Relaxed structures: amorphous Al39Hf26Sr19Si16 oxide

A learned potential made each cell by melting and quenching, and DFT then relaxed it at 0 K.

A cell of the glass, with its volume free (Al14Hf10O60Si6Sr7), relaxed in r2SCAN+rVV10:
97
Lattice="10.8131 0 0 0 10.8131 0 0 0 10.8131" pbc="T T T"
O 3.265 8.5 0.14
O 6.488 1.909 0.198
Sr 8.609 0.272 0.521
O 0.195 1.319 0.517
Si 1.895 9.137 0.719
O 2.594 2.17 0.76
Hf 4.656 1.563 0.936
Hf 5.213 8.393 0.858
Al 4.599 5.059 1.008
O 8.78 6.79 1.144
O 7.009 9.167 1.076
O 7.391 4.462 1.253
Si 8.859 5.144 1.298
O 5.414 6.518 1.448
O 2.877 5.065 1.501
O 1.111 8.14 1.735
O 4.883 10.616 1.74
O 4.768 3.452 1.819
O 2.109 10.414 1.817
Al 1.254 1.514 1.949
Al 8.169 8.254 1.988
O 9.432 9.429 2.272
Al 3.03 3.474 2.495
O 1.213 3.218 2.602
O 9.519 4.649 2.645
O 4.267 8.375 2.76
O 3.396 1.638 3.192
Hf 0.347 9.496 3.235
O 0.431 0.753 3.287
Sr 2.415 6.761 3.287
O 7.325 7.768 3.447
Hf 3.76 10.3 3.442
Al 10.784 3.927 3.624
Al 5.623 7.864 3.823
Sr 7.172 4.686 3.932
O 3.436 4.038 4.174
O 8.688 0.62 4.26
O 10.481 7.796 4.269
O 2.194 9.283 4.332
O 5.936 1.946 4.399
O 0.619 5.385 4.353
O 5.253 6.274 4.369
O 9.983 2.916 4.734
O 5.336 9.382 4.729
Al 10.321 1.188 4.756
Al 7.396 1.306 5.101
Si 10.363 6.398 5.051
Hf 4.178 2.34 5.182
Al 4.206 5.259 5.223
Sr 8.45 9.081 5.246
O 8.879 5.841 5.311
O 10.735 10.211 5.266
O 3.622 0.314 5.423
O 2.93 6.112 5.979
O 5.106 4.051 6.113
O 0.898 1.46 6.184
Hf 1.718 10.254 6.183
Al 5.26 10.338 6.219
O 7 10.803 6.273
O 7.817 2.456 6.373
O 0.199 6.541 6.608
O 0.744 3.984 6.881
Al 1.646 5.468 6.941
O 3.068 2.895 7.034
O 5.103 1.169 7.219
Sr 9.182 4.226 7.201
Si 1.464 2.567 7.264
O 1.526 8.68 7.35
O 9.571 9.003 7.534
O 4.463 9.575 7.589
O 5.409 6.115 7.793
Al 0.067 7.88 7.842
O 7.211 8.134 7.787
Hf 7.086 1.508 7.925
O 2.269 0.394 8.012
Hf 4.443 4.355 8.089
Al 3.992 0.304 8.29
O 5.912 3.077 8.539
O 2.59 5.283 8.484
Sr 3.405 7.711 8.582
Si 8.314 9.115 8.568
Si 6.485 6.952 8.686
O 1.076 2.482 8.864
O 7.836 10.634 8.888
O 8.327 2.719 9.09
O 10.741 6.778 9.197
O 7.67 5.924 9.255
O 5.609 7.736 9.783
O 8.746 8.419 9.944
O 3.911 0.775 9.966
Hf 1.704 0.945 10.028
O 4.968 4.609 10.148
Al 9.215 6.7 10.101
Hf 6.977 3.682 10.191
O 1.169 9.797 10.245
Sr 1.219 4.521 10.477
O 9.625 4.907 10.702

A cell of the glass, with its volume free (Al16Hf10O63Si6Sr7), relaxed in r2SCAN+rVV10:
102
Lattice="10.9743 0 0 0 10.9743 0 0 0 10.9743" pbc="T T T"
Al 0.782 3.175 0.078
O 10.169 2.606 0.392
Sr 8.276 0.394 0.548
Si 3.074 9.559 0.646
Sr 0.053 8.509 0.705
O 4.529 3.061 0.829
O 6.57 9.531 0.971
O 7.777 3.73 1.238
O 3.838 10.825 1.29
O 1.727 3.538 1.548
Al 3.383 4.165 1.579
O 3.554 5.846 1.629
Al 9.334 3.123 1.831
O 2.37 8.655 1.823
O 6.271 1.252 2.295
Hf 4.361 1.485 2.307
O 7.631 7.618 2.335
Si 6.419 8.724 2.396
Sr 6.275 5.48 2.512
Al 3.414 7.321 2.461
O 5.059 7.887 2.521
O 9.076 1.551 2.662
O 9.774 9.639 2.667
O 10.205 6.808 2.932
O 10.509 3.895 2.993
O 0.896 1.231 3.12
Al 1.1 2.953 3.124
O 3.862 3.379 3.142
Al 9.098 8.082 3.251
Hf 7.385 1.604 3.832
O 6.583 9.592 3.755
Hf 10.374 0.183 3.913
Al 10.458 5.429 3.928
O 7.496 3.606 4.027
O 3.995 0.85 4.135
O 2.793 7.326 4.082
O 5.054 5.239 4.478
Sr 2.698 9.772 4.459
O 1.893 3.397 4.655
Al 3.71 4.085 4.829
O 8.625 0.373 4.937
O 8.559 8.077 4.919
O 0.766 5.88 5.004
O 0.424 9.963 5.134
O 9.315 5.075 5.24
Al 7.013 8.758 5.262
O 6.277 1.056 5.353
Si 2.153 6.585 5.373
Si 8.009 4.195 5.454
O 10.793 1.493 5.945
Al 1.352 2.375 5.989
O 3.243 5.561 6.004
O 5.795 7.641 6.025
Hf 4.34 1.048 6.144
Al 5.213 5.951 6.083
O 2.244 0.861 6.166
O 4.401 3.134 6.258
O 6.885 5.052 6.26
O 1.757 7.756 6.418
O 4.303 10.036 6.441
O 8.056 2.894 6.501
Sr 10.219 7.519 6.522
Al 0.613 10.876 6.703
Hf 7.812 0.604 6.775
O 7.102 9.7 6.789
O 9.937 10.074 7.347
O 1.517 3.3 7.451
Hf 6.189 3.577 7.614
Hf 5.333 8.912 7.646
O 6.054 1.408 7.663
O 5.182 5.478 7.914
O 1.681 9.929 7.957
Al 2.072 8.227 8.076
Sr 10 3.172 8.23
O 9.966 5.78 8.294
O 3.755 7.808 8.324
O 8.665 0.925 8.633
O 3.486 1.105 8.589
O 0.274 0.816 8.664
Si 9.908 10.825 8.803
Hf 2.848 3.258 8.894
O 4.924 3.065 9.145
O 7.466 3.871 9.13
O 1.115 7.19 9.131
Al 1.937 0.324 9.239
Al 5.215 1.101 9.213
O 5.398 10.281 9.239
O 6.22 7.847 9.384
Si 0.059 5.989 9.524
Hf 4.512 6.321 9.652
O 0.644 4.466 9.844
Sr 8.018 6.227 9.837
O 3.175 4.946 9.907
O 9.757 9.977 10.146
O 1.881 2.086 10.204
O 6.354 1.421 10.525
Al 5.694 9.116 10.503
O 1.965 10.107 10.588
Hf 6.336 3.391 10.818
O 10.187 6.494 10.803
O 5.883 5.461 10.863
O 4.11 8.466 10.936

A cell of the glass, with its volume free (Al14Hf10O61Si6Sr8), relaxed in r2SCAN+rVV10:
99
Lattice="10.8018 0 0 0 10.8018 0 0 0 10.8018" pbc="T T T"
O 2.405 4.549 0.107
O 2.584 7.577 0.06
Sr 6.637 2.363 0.245
O 4.637 5.885 0.389
O 5.565 8.333 0.384
O 9.09 3.116 0.632
O 10.624 8.205 0.829
Al 8.946 10.371 0.921
O 4.646 3.326 1.006
O 7.998 6.813 1.055
Al 6.03 9.856 1.243
O 4.286 10.492 1.378
Hf 2.737 5.991 1.587
O 7.42 0.318 1.709
Hf 5.933 6.923 1.809
O 2.52 1.573 1.883
O 1.68 9.797 1.936
Si 2.941 0.022 2.235
Si 9.355 3.289 2.22
Al 3.556 2.961 2.278
O 9.5 9.738 2.443
O 9.548 4.869 2.556
Al 8.496 6.206 2.631
O 6.678 8.812 2.644
O 1.257 6.693 2.728
O 4.127 6.986 2.678
O 10.651 2.577 2.811
Hf 0.251 8.395 2.791
O 7.971 2.683 2.939
O 2.771 4.391 2.997
O 6.89 5.844 3.25
Al 7.612 1.029 3.39
O 9.251 7.523 3.612
Al 8.191 9.105 3.679
O 3.218 0.06 3.846
O 4.434 2.682 3.78
Sr 0.54 0.796 4.112
Sr 0.513 4.857 4.271
O 8.738 0.082 4.369
O 6.242 0.913 4.443
O 1.088 9.052 4.508
Al 3.502 3.792 4.835
Sr 6.732 3.821 4.799
Sr 3.428 7.736 4.825
Hf 4.452 1.032 5.159
O 2.129 2.724 5.219
O 9.011 4.439 5.3
O 7.538 8.913 5.359
O 3.573 5.374 5.525
O 4.665 9.75 5.934
O 0.613 6.977 6.107
Si 0.711 8.594 6.071
Sr 8.847 6.801 6.199
O 10.035 9.2 6.241
O 0.052 1.75 6.321
O 4.572 3.007 6.265
O 5.405 7.287 6.359
Al 6.12 8.852 6.381
O 8.075 1.795 6.499
Hf 8.59 10.636 6.465
Si 1.293 2.757 6.639
O 0.517 4.183 6.702
Hf 9.374 3.27 6.802
O 2 9.16 6.892
O 3.647 0.845 7.08
O 6.729 4.985 7.089
Hf 4.731 5.551 7.218
Al 3.491 9.927 7.319
O 7.012 9.816 7.663
Al 3.909 2.439 7.985
O 2.121 2.706 8.011
O 9.754 0.051 8.127
O 8.939 4.677 8.143
O 3.336 6.624 8.24
Sr 1.079 5.849 8.448
Si 7.323 5.49 8.576
O 8.191 6.943 8.615
O 4.373 4.082 8.72
O 5.853 6.365 8.909
O 4.169 9.388 8.868
O 10.053 2.59 9.083
O 0.135 8.082 9.142
Si 9.535 1.05 9.344
Al 7.212 10.251 9.361
O 7.929 1.07 9.528
O 4.192 1.704 9.58
Hf 4.402 7.47 9.719
Al 9.175 4.098 9.923
O 7.362 4.476 9.897
Al 4.11 0.035 10.107
O 2.313 10.671 10.168
O 10.143 5.535 10.288
Hf 9.287 7.338 10.265
Al 4.111 4.3 10.447
O 5.889 10.682 10.404
Sr 1.468 2.179 10.461
Hf 1.25 9.015 10.473
O 8.241 9.312 10.479
O 10.199 0.422 10.747

A cell of the glass, with its volume free (Al16Hf10O63Si6Sr7), relaxed in r2SCAN+rVV10:
102
Lattice="10.8291 0 0 0 10.8291 0 0 0 10.8291" pbc="T T T"
O 4.819 1.604 0.032
O 8.477 4.725 0.132
Al 3.381 2.71 0.261
Sr 10.435 2.991 0.321
O 0.897 5.016 0.344
Hf 2.666 8.745 0.308
O 8.511 0.912 0.552
Sr 6.592 3.32 0.563
Al 9.155 8.308 0.791
O 1.095 10.391 0.814
O 2.772 6.742 0.943
O 9.967 6.847 1.273
O 5.308 5.28 1.484
Sr 5.525 10.413 1.712
O 3.28 3.095 1.928
O 3.29 9.789 1.906
Hf 1.008 6.178 1.96
Hf 8.704 5.441 2.13
O 8.598 9.285 2.147
Al 8.848 0.19 2.219
O 0.947 8.245 2.446
O 7.801 3.665 2.525
O 10.489 4.406 2.554
O 7.128 6.551 2.753
O 10.397 0.617 2.919
Hf 1.556 10.076 2.885
Si 5.644 5.862 3.019
O 7.521 0.827 3.216
O 4.725 1.394 3.344
Si 3.391 2.312 3.319
O 4.615 7.034 3.358
O 2.068 1.39 3.635
Al 7.77 2.492 3.781
O 1.734 5.827 3.756
O 9.486 6.1 4.011
O 5.632 9.493 4.044
O 5.679 4.693 4.11
Sr 7.797 8.399 4.349
Al 10.094 4.425 4.376
O 2.748 8.994 4.388
O 9.352 2.747 4.491
O 3.467 3.476 4.508
Al 4.371 8.309 4.497
Hf 0.202 1.503 4.667
Al 2.204 4.625 4.87
Sr 0.506 7.639 4.886
O 0.781 10.284 4.902
Hf 5.661 0.495 5.011
O 0.73 3.674 5.145
O 6.713 2.498 5.162
Al 5.217 3.542 5.38
O 7.146 6.573 5.829
Al 2.326 9.904 5.922
O 4.613 1.938 6.108
O 4.49 7.47 6.132
O 4.125 10.344 6.077
O 9.519 4.934 6.229
O 7.108 10.603 6.219
O 2.354 5.516 6.376
O 10.4 1.236 6.513
O 9.465 7.631 6.544
Si 8.581 6.278 6.558
O 5.039 4.545 6.911
O 1.871 8.4 6.888
Al 3.006 7.076 7.035
O 2.074 0.497 7.076
Sr 8.226 2.158 7.211
Al 3.811 0.864 7.253
O 1.779 3.065 7.479
Hf 5.835 6.462 7.468
Hf 0.241 4.464 7.559
Al 0.741 1.581 7.786
Al 6.721 10.108 7.842
O 7.822 5.789 7.969
Hf 3.342 4.215 8.101
O 6.417 8.414 8.217
Sr 10.654 9.092 8.268
O 5.294 0.236 8.388
O 3.885 6.382 8.437
O 3.903 2.202 8.548
O 10.29 2.978 8.505
O 8.167 0.025 8.649
O 1.674 5.277 8.718
O 10.089 5.909 8.966
O 6.605 2.472 9.104
O 0.418 0.54 9.196
Si 5.274 1.626 9.267
O 6.104 6.212 9.632
Al 8.382 5.92 9.674
O 2.814 10.292 9.793
Al 0.747 6.173 9.887
O 1.13 7.866 10.024
Al 6.392 8.11 10.007
O 3.829 4.167 10.145
Si 8.293 10.554 10.247
Si 1.576 0.377 10.321
O 9.537 9.527 10.42
O 8.003 7.449 10.542
O 6.863 9.805 10.568
O 1.895 1.935 10.685
O 4.708 8.159 10.731
Hf 4.371 6.063 10.758

A cell of the glass, with its volume free (Al14Hf10O60Si6Sr7), relaxed in r2SCAN+rVV10:
97
Lattice="10.8371 0 0 0 10.8371 0 0 0 10.8371" pbc="T T T"
Hf 4.998 7.563 0.018
Si 9.79 6.624 0.075
O 0.567 6.699 0.066
O 9.247 5.146 0.385
O 6.856 6.727 0.376
O 4.21 5.707 0.504
O 6.149 3.64 0.748
O 8.584 2.474 0.842
Hf 2.157 7.793 0.78
Sr 4.884 0.074 0.906
O 1.305 9.426 1.137
O 7.635 10.502 1.078
O 0.241 1.248 1.202
O 9.164 7.511 1.399
O 2.782 3.618 1.477
Al 8.975 9.386 1.465
O 4.05 8.44 1.561
Al 7.674 6.532 1.909
O 0.121 3.672 1.967
Al 3.45 5.126 1.964
Al 9.901 2.284 2.077
O 2.308 6.46 2.312
Hf 1.678 2.292 2.43
Hf 7.041 2.994 2.424
O 5.763 1.551 2.769
O 7.827 4.997 2.755
O 3.041 0.936 2.99
O 9.619 9.838 2.99
O 6.968 7.598 3.136
O 8.715 2.251 3.405
Sr 0.288 5.544 3.372
O 4.274 4.936 3.532
Al 4.504 1.146 3.882
O 0.277 1.766 3.867
O 1.943 3.715 4.095
Sr 3.992 8.147 4.063
O 0.053 8.031 4.388
Si 3.422 4.009 4.548
Al 8.066 4.809 4.511
Si 9.788 9.347 4.494
O 6.842 3.563 4.678
Si 7.313 7.669 4.743
Al 9.84 2.486 4.849
O 4.22 2.601 4.934
O 4.61 10.544 4.861
O 9.659 4.252 4.986
O 8.304 8.917 5.076
O 8.196 6.384 5.195
O 1.842 6.463 5.453
O 5.903 7.735 5.542
O 10.43 10.208 5.671
Sr 1.484 0.791 5.793
Si 0.938 7.859 5.767
O 3.579 4.613 6.099
O 2.129 8.956 6.058
Hf 5.626 3.549 6.302
O 10.134 2.101 6.534
Al 4.923 10.821 6.536
O 6.063 1.307 6.733
O 6.125 5.343 6.714
Si 2.652 5.837 6.802
O 0.011 7.569 7.012
O 3.722 7.041 7.175
Al 5.638 6.971 7.209
Sr 9.894 5.413 7.311
O 3.371 0.271 7.407
O 5.079 9.343 7.55
O 1.629 5.334 7.883
Hf 2.955 9.051 7.986
Sr 9.706 9.384 7.984
O 7.148 7.83 8.059
O 1.536 2.168 8.225
Al 10.615 2.235 8.203
O 5.546 3.166 8.263
Al 6.47 1.558 8.475
Al 6.447 9.366 8.662
O 7.555 10.714 8.694
O 1.318 9.745 8.821
Hf 3.358 1.761 9.013
O 10.081 3.669 9.094
O 5.458 6.42 9.096
O 10.226 0.882 9.285
O 7.459 4.856 9.303
O 7.796 2.288 9.355
Al 7.384 6.608 9.416
O 5.179 0.916 9.493
O 9.133 7.119 9.514
O 3.577 3.61 9.67
O 3.206 8.065 9.835
Hf 5.376 4.45 9.954
Al 8.602 3.764 10.153
Sr 1.355 4.336 10.236
O 5.881 9.176 10.254
Hf 8.491 0.665 10.414
O 2.65 0.875 10.619
Hf 0.836 10.773 10.572
O 9.766 9.815 10.766

A cell of the glass, with its volume free (Al16Hf10O63Si6Sr7), relaxed in r2SCAN+rVV10:
102
Lattice="11.1333 0 0 0 11.1333 0 0 0 11.1333" pbc="T T T"
O 10.69 10.003 0.116
O 4.979 0.003 0.395
Hf 1.446 10.55 0.424
O 9.615 2.792 0.686
O 3.243 6.44 0.846
Sr 0.736 6.063 0.913
Al 7.574 5.68 0.951
Al 0.168 3.063 1.113
O 6.025 2.371 1.333
O 6.413 6.95 1.303
O 4.371 8.862 1.324
O 9.263 6.1 1.445
O 1.712 8.563 1.363
Al 9.366 9.869 1.395
Hf 7.991 2.181 1.734
Si 4.463 10.435 1.76
O 0.77 1.592 1.883
O 2.871 11.019 2.039
O 8.878 0.333 2.08
O 7.704 4.251 2.093
Hf 4.677 6.914 2.187
O 0.054 4.318 2.373
Al 9.442 4.528 2.647
O 8.835 8.719 2.616
O 4.941 5.001 2.707
O 11.127 10.194 2.655
Al 2.211 1.32 2.857
Al 9.539 7.182 2.858
Al 1.02 8.772 3.012
O 5.288 10.689 3.095
O 0.131 7.28 3.16
Hf 10.476 0.863 3.332
O 3.482 2.37 3.371
O 9.437 2.766 3.389
Hf 5.526 3.264 3.359
O 7.092 1.915 3.658
O 9.241 5.807 3.964
O 4.689 7.915 3.968
Sr 7.467 10.104 4.141
O 1.141 1.12 4.305
O 1.786 9.02 4.631
O 9.292 0.663 4.934
O 6.979 4.123 4.993
O 7.056 7.302 5.037
Sr 0.449 5.443 5.121
Sr 4.048 10.229 5.139
Al 3.224 2.546 5.168
Hf 8.33 2.559 5.233
O 4.873 3.001 5.31
Si 5.435 7.265 5.261
O 4.873 5.817 5.521
O 2.176 3.794 5.735
Hf 8.129 5.672 5.733
O 9.407 4.081 5.949
Al 1.243 0.939 6.124
O 2.96 1.07 6.062
Si 1.343 9.012 6.234
O 6.28 10.439 6.193
O 9.042 9.513 6.351
O 0.519 10.443 6.441
O 5.109 8.196 6.568
O 0.562 7.684 6.661
O 11.006 1.727 6.837
Hf 5.38 4.329 6.773
Hf 9.707 0.208 6.996
O 9.217 6.911 6.953
O 8.032 1.527 7.128
O 2.648 9.204 7.186
Si 5.986 9.371 7.325
Al 2.26 4.163 7.472
O 7.084 5.318 7.534
Si 8.805 8.388 7.462
O 0.829 5.164 7.643
O 5.917 2.802 7.918
O 3.836 4.794 7.905
O 7.282 8.622 8.06
Si 7.237 2.136 8.526
O 1.987 2.81 8.485
Hf 0 6.744 8.494
O 5.026 9.861 8.531
Al 3.463 9.048 8.737
O 9.802 8.559 8.776
O 9.58 0.176 8.934
Sr 10.705 3.101 8.912
O 8.299 3.268 8.988
Al 8.063 5.002 9.05
O 9.72 5.571 9.283
O 3.991 7.637 9.692
O 6.755 1.329 9.861
Al 9.527 9.911 9.928
O 1.234 7.159 9.969
Al 2.367 2.512 10.139
Sr 4.548 5.178 10.194
O 2.487 9.562 10.175
O 7.083 5.358 10.443
O 1.614 1.001 10.517
O 4.048 2.688 10.568
Sr 6.111 8.896 10.618
Al 5.373 1.623 10.964
O 1.224 3.656 10.997
Al 2.706 7.887 10.975
O 8.288 9.619 11.115
